Relaxed structures: amorphous Si94B6 oxynitride with 94% N

A learned potential made each cell by melting and quenching, and DFT then relaxed it at 0 K.

A cell of the glass, with its volume free (B3N53O3Si39), relaxed in r2SCAN+rVV10:
98
Lattice="10.2797 0 0 0 10.2797 0 0 0 10.2797" pbc="T T T"
N 0.441 3.575 0.074
Si 8.064 6.659 0.14
N 4.469 9.931 0.106
N 9.269 5.487 0.206
N 8.126 0.613 0.25
N 3.092 2.441 0.333
N 6.669 5.614 0.252
N 4.036 7.186 0.36
Si 0.396 5.003 1.034
N 2.095 5.378 1.09
Si 3.972 8.632 1.22
Si 8.746 9.482 1.162
B 5.5 10.147 1.228
N 7.942 7.907 1.334
N 4.862 3.637 1.548
Si 7.69 1.514 1.636
Si 6.242 4.651 1.705
N 6.099 1.034 1.89
Si 3.493 2.601 2.036
N 7.732 3.242 2.02
N 5.497 8.871 2.008
O 2.822 9.139 2.362
Si 6.62 7.64 2.463
N 8.748 0.2 2.599
N 5.755 6.086 2.621
Si 2.122 4.952 2.7
N 0.402 5.32 2.699
N 2.151 3.257 2.922
N 3.879 1.304 3.123
Si 2.693 0.07 3.528
Si 5.593 1.305 3.551
N 1.021 0.728 3.654
Si 8.02 3.354 3.735
N 3.161 5.62 3.875
Si 9.652 0.107 4.062
Si 1.134 2.407 4.089
Si 9.853 4.938 4.098
N 8.174 5.03 4.122
Si 4.781 6.198 4.114
N 7.203 7.669 4.1
N 9.828 3.18 4.166
N 6.46 2.742 4.367
N 6.126 0.109 4.628
N 4.702 7.8 4.887
Si 7.337 6.168 5.034
Si 6.154 8.708 4.964
N 9.889 9.006 5.099
N 5.762 5.375 5.249
N 0.336 6.007 5.156
Si 2.103 5.97 5.19
N 3.137 10.048 5.183
N 2.127 7.629 5.323
N 8.793 0.821 5.529
N 2.006 2.313 5.625
Si 0.477 7.685 5.577
Si 5.878 3.747 5.743
Si 3.448 8.497 5.829
Si 7.157 0.392 6.01
Si 2.41 0.783 6.337
N 4.486 3.032 6.475
N 2.413 5.031 6.517
N 8.016 6.607 6.55
N 6.834 9.023 6.525
Si 9.76 10.065 6.55
Si 2.819 3.4 6.656
O 1.007 0.215 6.911
O 7.027 3.872 6.949
N 6.527 1.337 7.255
N 0.344 7.728 7.328
Si 9.353 6.55 7.589
Si 7.039 7.688 7.57
N 3.306 8.528 7.557
Si 4.918 1.824 7.652
N 3.517 0.872 7.778
N 9.994 5.007 7.935
Si 1.458 4.972 7.962
Si 7.054 2.73 8.126
N 9.064 10.006 8.141
N 2.029 3.35 8.247
Si 1.841 7.906 8.282
N 5.747 7.198 8.384
N 8.425 7.555 8.842
N 8.588 2.708 8.869
N 1.889 6.334 8.92
Si 3.535 9.768 8.87
B 9.204 8.843 9.025
N 5.569 2.627 9.068
Si 9.191 1.107 9.295
Si 9.472 4.131 9.342
N 4.208 4.974 9.474
N 1.995 9.201 9.478
N 0.622 1.067 9.736
Si 1.626 2.506 9.728
Si 5.308 6.307 9.655
B 0.852 9.925 9.902
Si 4.47 3.422 10.112
Si 2.992 5.971 10.146
N 9.965 9.041 10.267

A cell of the glass, with its volume free (B2N54O4Si41), relaxed in r2SCAN+rVV10:
101
Lattice="10.275 0 0 0 10.275 0 0 0 10.275" pbc="T T T"
N 7.697 4.55 0.04
O 6.266 1.257 0.102
N 6.347 6.987 0.1
Si 1.319 0.207 0.225
B 5.041 1.815 0.233
N 2.243 3.27 0.229
Si 6.116 5.216 0.304
N 3.423 8.367 0.324
N 0.113 9.25 0.374
Si 7.023 0.027 0.729
Si 5.005 7.893 0.772
N 1.126 6.991 1.174
N 10.109 3.687 1.323
Si 2.914 2.328 1.544
N 4.668 2.354 1.517
Si 8.474 4.185 1.519
N 5.946 9.188 1.496
N 2.155 0.742 1.593
Si 2.701 7.499 1.718
N 8.354 0.414 1.811
N 4.222 6.77 1.794
O 8.312 8.146 1.817
Si 9.487 9.396 1.818
N 5.811 4.794 2.022
N 7.603 2.918 2.358
N 8.781 5.618 2.408
Si 0.137 6.286 2.417
Si 5.908 3.159 2.574
Si 6.868 8.476 2.752
Si 8.714 1.717 2.902
N 0.16 1.895 3.043
N 2.416 2.996 3.021
Si 0.656 3.604 2.97
Si 5.028 5.97 3.004
Si 1.277 0.636 3.1
N 1.328 5.256 3.086
N 0.283 9.483 3.109
N 2.481 7.787 3.534
N 6.105 7.191 3.601
Si 3.59 3.695 3.993
N 9.918 7.019 3.963
N 3.824 5.382 4.098
N 6.936 9.452 4.133
N 5.196 3.029 4.163
Si 8.917 5.581 4.152
N 9.65 4.03 4.281
Si 2.235 6.118 4.25
N 2.308 0.411 4.494
Si 0.148 8.5 4.536
N 8.471 1.533 4.578
Si 2.822 8.943 4.85
Si 5.966 8.255 4.952
Si 7.998 0.045 5.138
Si 9.311 2.832 5.435
N 7.85 5.755 5.433
N 4.398 8.68 5.509
N 9.304 9.347 5.468
N 3.155 3.188 5.612
Si 2.133 1.701 5.661
N 1.471 8.433 5.805
Si 4.948 3.124 5.939
N 1.649 5.757 5.988
N 0.73 2.696 6.128
N 7.883 3.12 6.492
N 6.586 7.896 6.528
O 7.354 0.285 6.599
Si 1.865 4.122 6.628
Si 7.187 4.675 6.628
N 5.452 4.601 6.697
Si 8.035 6.918 6.735
B 9.664 9.035 6.803
N 5.37 1.828 6.985
Si 1.062 7.162 6.953
N 9.601 7.568 7.039
N 2.579 1.118 7.178
Si 4.99 8.274 7.157
Si 7.115 1.747 7.251
N 10.012 10.088 7.738
N 7.745 5.681 7.9
Si 4.163 0.928 7.959
N 2.947 4.306 7.965
Si 4.395 5.36 7.953
N 4.154 7.049 7.959
Si 1.225 0.619 8.117
N 4.476 9.517 8.202
O 8.002 1.591 8.625
N 1.554 7.53 8.595
N 10.218 4.318 8.864
Si 3.09 8.501 8.927
Si 9.048 0.396 9.03
Si 8.831 5.226 9.154
N 2.169 10 9.169
N 4.186 1.927 9.367
Si 3.507 3.549 9.399
N 0.31 1.449 9.576
N 4.816 4.725 9.55
N 7.871 9.467 9.734
N 9.2 6.873 9.802
Si 0.475 7.606 9.961
Si 0.531 3.311 10.072
Si 7.87 7.794 10.251

A cell of the glass, with its volume free (B3N53O3Si39), relaxed in r2SCAN+rVV10:
98
Lattice="10.3127 0 0 0 10.3127 0 0 0 10.3127" pbc="T T T"
Si 4.073 6.015 0.224
N 5.878 5.874 0.321
N 1.512 8.982 0.638
N 5.839 0.938 0.957
Si 4.155 1.482 1.312
Si 9.279 2.544 1.363
N 9.739 4.144 1.403
Si 1.184 4.794 1.368
N 3.177 5.231 1.389
N 7.353 8.033 1.426
Si 6.658 6.519 1.735
N 1.988 3.346 1.917
B 3.323 3.899 1.884
N 2.826 0.624 2.102
N 0.096 1.423 2.06
Si 7.083 0.795 2.176
Si 1.954 9.398 2.249
N 7.8 2.36 2.305
N 4.419 2.951 2.28
N 8.551 10.139 2.275
B 9.886 0.17 2.528
Si 1.657 1.845 2.627
N 0.592 5.901 2.615
Si 9.401 5.023 2.803
N 7.79 5.67 2.807
N 2.697 8.026 2.857
N 5.46 6.536 2.956
Si 7.719 8.853 2.99
N 0.486 9.529 3.201
N 6.392 9.954 3.312
Si 1.676 6.777 3.579
Si 4.083 7.363 3.614
Si 4.956 2.914 3.947
Si 7.909 2.872 3.964
Si 6.492 5.566 3.989
N 9.39 3.811 4.121
N 3.118 6.042 4.117
N 6.41 3.837 4.266
N 1.643 1.983 4.373
N 8.556 8.122 4.381
N 4.637 1.241 4.632
Si 10.238 8.716 4.678
Si 5.46 10.046 4.716
N 4.592 8.508 4.792
Si 0.484 3.186 4.921
N 8.004 1.583 4.999
N 3.751 3.456 5.006
N 0.768 7.233 4.984
Si 2.919 4.863 5.238
Si 3.17 1.879 5.317
B 8.083 7.043 5.276
N 6.643 6.679 5.364
N 1.236 4.604 5.477
N 0.113 9.659 6.046
Si 0.312 5.989 6.106
N 8.838 6.092 6.132
Si 5.618 7.966 6.054
N 6.268 9.565 6.259
O 0.094 2.321 6.389
Si 8.591 1.879 6.472
O 3.556 5.474 6.564
N 2.871 1.482 6.998
Si 7.834 5.048 7.172
N 8.253 3.36 7.269
N 4.914 7.5 7.539
Si 0.844 9.619 7.455
Si 1.34 2.069 7.569
N 8.331 0.734 7.744
Si 4.603 5.832 7.691
Si 6.785 10.262 7.74
N 6.201 5.197 7.804
N 0.626 5.834 7.775
N 5.673 1.181 8.222
O 1.652 3.422 8.337
N 0.694 0.76 8.417
Si 3.946 1.043 8.412
N 1.293 8.451 8.578
Si 1.91 5.004 8.695
N 3.751 9.723 8.831
Si 8.268 3.265 8.998
N 8.394 5.057 9.007
N 3.608 5.34 8.997
Si 4.988 8.473 8.959
N 6.684 8.98 9.046
Si 9.417 0.776 9.087
Si 9.932 5.919 9.238
Si 6.622 4.95 9.464
Si 2.643 8.73 9.683
Si 5.728 1.922 9.809
N 6.729 3.287 9.765
N 3.972 1.984 9.92
N 9.192 2.219 9.939
N 9.316 7.342 9.893
Si 0.186 8.594 9.96
N 9.202 9.716 9.989
N 1.004 5.371 10.086
N 3.973 7.717 10.183
Si 7.964 8.504 10.164

A cell of the glass, with its volume free (B2N54O4Si41), relaxed in r2SCAN+rVV10:
101
Lattice="10.3589 0 0 0 10.3589 0 0 0 10.3589" pbc="T T T"
Si 8.74 7.426 0.015
N 5.724 5.782 0.062
N 7.375 0.419 0.306
Si 0.527 3.304 0.457
N 2.537 0.42 0.621
Si 8.121 1.959 0.647
N 6.903 3.221 0.644
Si 1.244 6.559 0.603
Si 2.826 9.025 0.737
Si 5.277 2.561 0.803
N 0.44 4.97 0.954
N 4.171 3.901 1.121
Si 6.802 4.98 1.122
N 8.239 6.093 1.5
N 8.717 8.463 1.485
N 1.745 7.932 1.644
Si 7.928 9.998 1.778
Si 1.571 0.915 1.868
N 0.79 2.377 1.955
N 5.094 1.468 2.112
Si 9.553 5.074 2.108
N 3.879 9.072 2.103
N 8.69 1.138 2.169
B 8.326 7.428 2.356
Si 4.413 4.532 2.711
N 6.15 4.754 2.735
Si 5.074 10.17 2.688
N 8.835 3.649 2.767
N 6.635 9.501 2.8
Si 9.735 2.169 3.005
Si 2.415 8.674 3.072
N 1.555 10.27 3.207
O 10.178 5.95 3.293
N 3.371 5.696 3.444
Si 7.326 3.981 3.737
Si 4.964 2.006 3.772
N 3.819 3.267 3.833
N 8.159 7.53 3.79
Si 6.719 8.398 4.173
N 4.674 0.387 4.305
N 5.392 7.492 4.328
B 1.248 0.698 4.418
N 6.463 2.616 4.415
N 0.125 1.633 4.471
Si 9.145 6.345 4.513
Si 3.979 6.842 4.621
Si 2.994 4.509 4.672
N 2.636 8.088 4.662
N 8.159 4.951 4.928
N 2.026 0.46 5.6
N 1.623 4.588 5.626
N 10.352 6.964 5.559
N 6.724 9.367 5.654
Si 5.206 10.144 5.816
N 4.132 5.362 5.946
Si 9.753 1.301 6.029
Si 2.445 9.171 6.03
N 9.406 9.952 6.001
Si 6.666 2.337 6.119
N 8.405 2.322 6.243
Si 8.329 4.068 6.42
Si 10.122 8.417 6.425
Si 0.65 5.666 6.511
N 4.01 9.227 6.679
N 5.503 1.265 6.755
Si 7.969 9.405 6.783
O 2.991 2.96 6.885
N 6.632 3.835 6.925
Si 2.099 1.577 6.953
Si 2.918 4.633 7.131
Si 5.489 5.071 7.191
N 9.449 5.088 7.214
N 1.234 8.708 7.226
N 0.437 1.799 7.325
N 8.728 7.94 7.322
N 1.908 5.963 7.696
N 6.63 6.26 7.665
Si 8.357 6.335 7.827
O 7.648 10.337 8.064
N 3.033 0.808 8.203
Si 4.767 1.151 8.3
N 4.203 4.756 8.405
Si 4.077 9.012 8.373
N 4.521 7.411 8.652
Si 2.926 6.784 8.829
Si 0.14 1.573 9.03
Si 0.835 8.918 8.99
N 5.247 10.012 9.02
Si 6.079 6.927 9.17
O 8.49 6.064 9.422
N 2.593 8.598 9.377
Si 6.891 9.785 9.408
N 0.128 10.328 9.449
N 1.56 2.64 9.65
Si 2.867 1.591 9.741
N 4.54 2.113 9.692
N 7.172 8.144 9.735
N 0.172 7.521 9.879
N 9.466 2.546 10.08
Si 4.166 5.002 10.157
N 2.753 5.99 10.315

A cell of the glass, with its volume free (B3N53O3Si39), relaxed in r2SCAN+rVV10:
98
Lattice="10.1221 0 0 0 10.1221 0 0 0 10.1221" pbc="T T T"
Si 9.493 8.984 0.023
Si 1.194 1.29 0.174
N 8.971 2.988 0.347
Si 6.344 5.621 0.45
Si 2.197 8.874 0.352
N 9.886 0.478 0.512
B 4.893 0.869 0.606
Si 9.298 4.674 0.806
Si 3.912 3.684 0.931
N 7.432 0.743 0.969
N 7.889 5.578 1.097
N 6.193 7.257 1.072
N 4.388 2.033 1.312
Si 4.775 8.137 1.267
Si 8.856 1.599 1.388
N 5.272 4.622 1.359
N 9.231 8.027 1.435
N 5.148 9.787 1.486
N 1.469 1.921 1.765
Si 7.768 7.197 2.001
N 1.642 9.1 2.009
N 2.745 4.302 2.075
Si 6.637 0.01 2.327
N 9.99 4.366 2.349
Si 1.282 3.482 2.469
Si 0.302 8.092 2.662
Si 1.884 0.564 2.811
N 3.965 7.717 2.923
Si 5.606 4.536 3.01
Si 4.623 1.821 3.053
N 7.318 8.796 3.137
N 8.864 1.853 3.177
N 1.017 6.584 3.177
N 6.22 1.337 3.4
N 3.493 0.607 3.532
N 7.121 4.094 3.576
Si 9.8 5.483 3.633
N 8.365 6.443 3.582
N 4.542 3.394 3.811
Si 3.091 4.243 3.832
N 5.668 6.087 3.825
Si 7.394 2.479 3.936
Si 2.492 6.976 3.871
B 5.074 7.339 3.916
Si 3.786 9.156 4.084
N 0.974 0.567 4.212
N 1.68 3.402 4.169
N 9.849 8.503 4.271
Si 7.164 5.619 4.471
Si 8.231 8.874 4.635
Si 9.655 1.316 4.665
N 2.407 8.429 4.771
N 3.032 5.682 4.864
N 5.121 8.446 4.871
Si 0.986 9.247 5.143
N 9.644 4.61 5.168
N 8.465 0.303 5.406
N 7.619 2.632 5.673
Si 0.856 3.625 5.655
N 0.327 2.068 6.132
N 7.562 8.193 6.13
Si 8.293 4.125 6.236
N 7.064 5.326 6.154
Si 5.938 8.695 6.362
Si 7.483 1.167 6.569
Si 2.889 5.585 6.617
N 5.919 0.308 6.765
N 1.848 4.239 6.942
N 1.027 9.558 6.867
Si 1.367 1.104 7.175
O 4.282 4.931 7.221
N 9.93 7.11 7.374
N 3.07 1.678 7.467
N 2.607 7.033 7.558
N 5.45 7.499 7.554
Si 6.455 6.046 7.657
Si 8.387 7.919 7.658
O 3.73 9.366 7.741
Si 4.521 0.672 7.837
N 8.998 4.102 7.769
Si 1.155 8.013 7.805
N 7.99 1.556 8.221
Si 2.418 3.154 8.186
Si 3.948 7.854 8.316
Si 9.41 5.712 8.43
N 7.854 6.512 8.453
B 4.513 4.62 8.577
N 0.923 2.152 8.738
Si 9.166 2.731 8.769
N 5.759 5.157 8.985
N 8.209 9.119 8.957
N 5.41 0.785 9.325
N 3.52 3.858 9.333
Si 7.201 0.457 9.368
N 0.912 8.463 9.451
N 0.17 5.337 9.766
O 2.509 0.339 10.052
N 3.64 7.966 10.084

A cell of the glass, with its volume free (B2N54O4Si41), relaxed in r2SCAN+rVV10:
101
Lattice="10.465 0 0 0 10.465 0 0 0 10.465" pbc="T T T"
N 1.726 10.267 0.04
N 9.56 9.381 0.142
Si 2.079 8.599 0.406
N 9.912 6.457 0.608
N 3.791 8.462 0.559
Si 6.848 9.649 0.557
Si 1.185 1.287 0.8
N 9.267 3.874 1.028
O 5.407 10.311 1.066
Si 7.59 3.745 1.349
Si 2.618 3.796 1.263
N 4.366 3.837 1.289
N 10.115 1.182 1.603
Si 9.382 10.081 1.677
N 1.466 7.834 1.834
N 2.274 2.168 1.869
N 6.839 5.11 1.902
Si 0.555 6.352 1.922
Si 4.275 9.434 1.941
N 1.653 4.951 2.017
N 7.723 9.582 2.042
Si 9.579 2.671 2.243
Si 5.332 4.759 2.283
N 7.84 2.481 2.557
N 2.751 10.061 2.635
O 10.253 9.476 2.902
Si 1.353 9.034 3.027
Si 2.881 1.266 3.206
N 5.262 8.813 3.234
O 4.551 5.427 3.472
N 10.432 5.959 3.523
O 4.545 1.271 3.562
N 0.14 3.126 3.604
Si 1.077 4.605 3.611
Si 6.864 9.437 3.554
Si 7.268 2.146 4.148
N 7.123 0.456 4.504
B 4.584 8.523 4.52
N 1.418 8.667 4.634
N 6.113 3.301 4.81
N 2.3 4.832 4.838
N 2.593 1.471 4.942
Si 3.819 5.635 4.896
N 7.379 8.546 4.945
Si 9.665 5.847 5.046
N 3.868 7.352 5.047
Si 4.216 0.864 5.167
N 8.449 2.746 5.257
Si 10.092 2.917 5.255
N 7.934 5.607 5.306
N 4.129 9.625 5.397
Si 7.471 4.042 5.745
Si 2.76 8.546 5.671
Si 7.973 10 5.749
N 9.675 9.984 5.829
N 10.447 4.522 5.87
Si 7.804 7.217 5.926
N 9.59 7.294 5.93
Si 0.222 8.581 5.879
N 0.258 1.715 6.284
Si 5.32 3.338 6.344
N 4.542 4.929 6.329
Si 1.942 1.804 6.521
Si 1.606 4.672 6.455
N 4.755 1.682 6.607
B 10.163 0.497 6.775
N 1.644 8.437 6.974
N 2.072 3.292 7.346
N 6.775 3.716 7.302
N 6.792 7.432 7.366
N 7.582 10.117 7.435
N 2.295 5.809 7.511
N 2.497 0.699 7.774
Si 4.022 5.65 7.857
Si 6.358 9.082 7.908
Si 4.187 0.87 8.083
N 10.241 0.098 8.177
Si 2.131 7.353 8.19
N 4.871 9.77 8.42
N 3.882 7.271 8.51
N 9.006 8.016 8.75
Si 6.725 4.363 8.89
Si 7.601 7.107 8.894
Si 1.249 0.512 8.976
Si 1.323 3.51 8.994
N 0.077 4.578 8.975
N 5.031 4.778 9.003
Si 8.872 9.851 8.952
N 4.803 1.901 9.381
N 7.897 5.511 9.371
Si 4.626 8.387 9.54
N 1.316 7.766 9.605
N 0.967 2.005 9.734
Si 6.439 1.657 9.815
N 6.432 8.29 9.773
N 7.488 0.357 9.935
Si 4.333 3.576 9.994
N 2.665 3.891 10.021
Si 10.095 7.83 10.062
N 6.897 3.198 10.231
Si 9.522 4.992 10.175
